Relaxed structures: LaPd4B

One point defect at a time was put into LaPd4B: Pd vacancy (6-fold site); Pd-on-La antisite (6-fold site). The perfect cell has 36 atoms. Its lattice was held, and the atoms relaxed.

LaPd4B (P6/mmm), relaxed in r2SCAN:
{"group": "P6/mmm", "cell": {"a": 5.478, "c": 7.64}, "sites": [["B", "2d", "1/3", "2/3", 0.5], ["La", "1a", 0, 0, 0], ["La", "1b", 0, 0, 0.5], ["Pd", "2c", "1/3", "2/3", 0], ["Pd", "6i", 0, 0.5, 0.3035]]}

LaPd4B (P6/mmm), relaxed in PBEsol:
{"group": "P6/mmm", "cell": {"a": 5.429, "c": 7.567}, "sites": [["B", "2d", "1/3", "2/3", 0.5], ["La", "1a", 0, 0, 0], ["La", "1b", 0, 0, 0.5], ["Pd", "2c", "1/3", "2/3", 0], ["Pd", "6i", 0, 0.5, 0.3023]]}

A neutral Pd vacancy (6-fold site) in LaPd4B (P6/mmm), 36-atom cell, relaxed in r2SCAN:
{"group": "R32", "cell": {"a": 9.487, "c": 22.92}, "sites": [["B", "3a", 0, 0, 0], ["B", "6c", 0, 0, 0.3352], ["B", "9d", 0, 0.3344, 0], ["La", "9d", 0, 0.6663, 0], ["La", "9e", 0, 0.671, 0.5], ["Pd", "6c", 0, 0, 0.1665], ["Pd", "9e", 0, 0.3376, 0.5], ["Pd", "18f", 0.0005, 0.1674, 0.9348], ["Pd", "18f", 0.0007, 0.1678, 0.3998], ["Pd", "18f", 0.0008, 0.1666, 0.2678]]}

A neutral Pd vacancy (6-fold site) in LaPd4B (P6/mmm), 36-atom cell, relaxed in PBEsol:
{"group": "R32", "cell": {"a": 9.403, "c": 22.702}, "sites": [["B", "3a", 0, 0, 0], ["B", "6c", 0, 0, 0.3354], ["B", "9d", 0, 0.3348, 0], ["La", "9d", 0, 0.6662, 0], ["La", "9e", 0, 0.6714, 0.5], ["Pd", "6c", 0, 0, 0.1665], ["Pd", "9e", 0, 0.3393, 0.5], ["Pd", "18f", 0.0006, 0.1675, 0.9345], ["Pd", "18f", 0.0007, 0.1664, 0.2675], ["Pd", "18f", 0.0008, 0.1679, 0.4004]]}

A neutral Pd-on-La antisite (6-fold site) in LaPd4B (P6/mmm), 36-atom cell, relaxed in r2SCAN:
{"group": "R-3m", "cell": {"a": 9.487, "c": 22.92}, "sites": [["B", "18g", 0, 0.3321, 0.5], ["La", "3b", 0, 0, 0.5], ["La", "6c", 0, 0, 0.1502], ["La", "6c", 0, 0, 0.3296], ["Pd", "3a", 0, 0, 0], ["Pd", "18f", 0, 0.3263, 0], ["Pd", "18h", 0.0019, 0.501, 0.8984], ["Pd", "18h", 0.0054, 0.5027, 0.233], ["Pd", "18h", 0.0081, 0.5041, 0.4354]]}

A neutral Pd-on-La antisite (6-fold site) in LaPd4B (P6/mmm), 36-atom cell, relaxed in PBEsol:
{"group": "R-3m", "cell": {"a": 9.403, "c": 22.702}, "sites": [["B", "18g", 0, 0.3318, 0.5], ["La", "3b", 0, 0, 0.5], ["La", "6c", 0, 0, 0.1534], ["La", "6c", 0, 0, 0.3305], ["Pd", "3a", 0, 0, 0], ["Pd", "18f", 0, 0.3245, 0], ["Pd", "18h", 0.0014, 0.5007, 0.8993], ["Pd", "18h", 0.004, 0.502, 0.2331], ["Pd", "18h", 0.0065, 0.5032, 0.435]]}
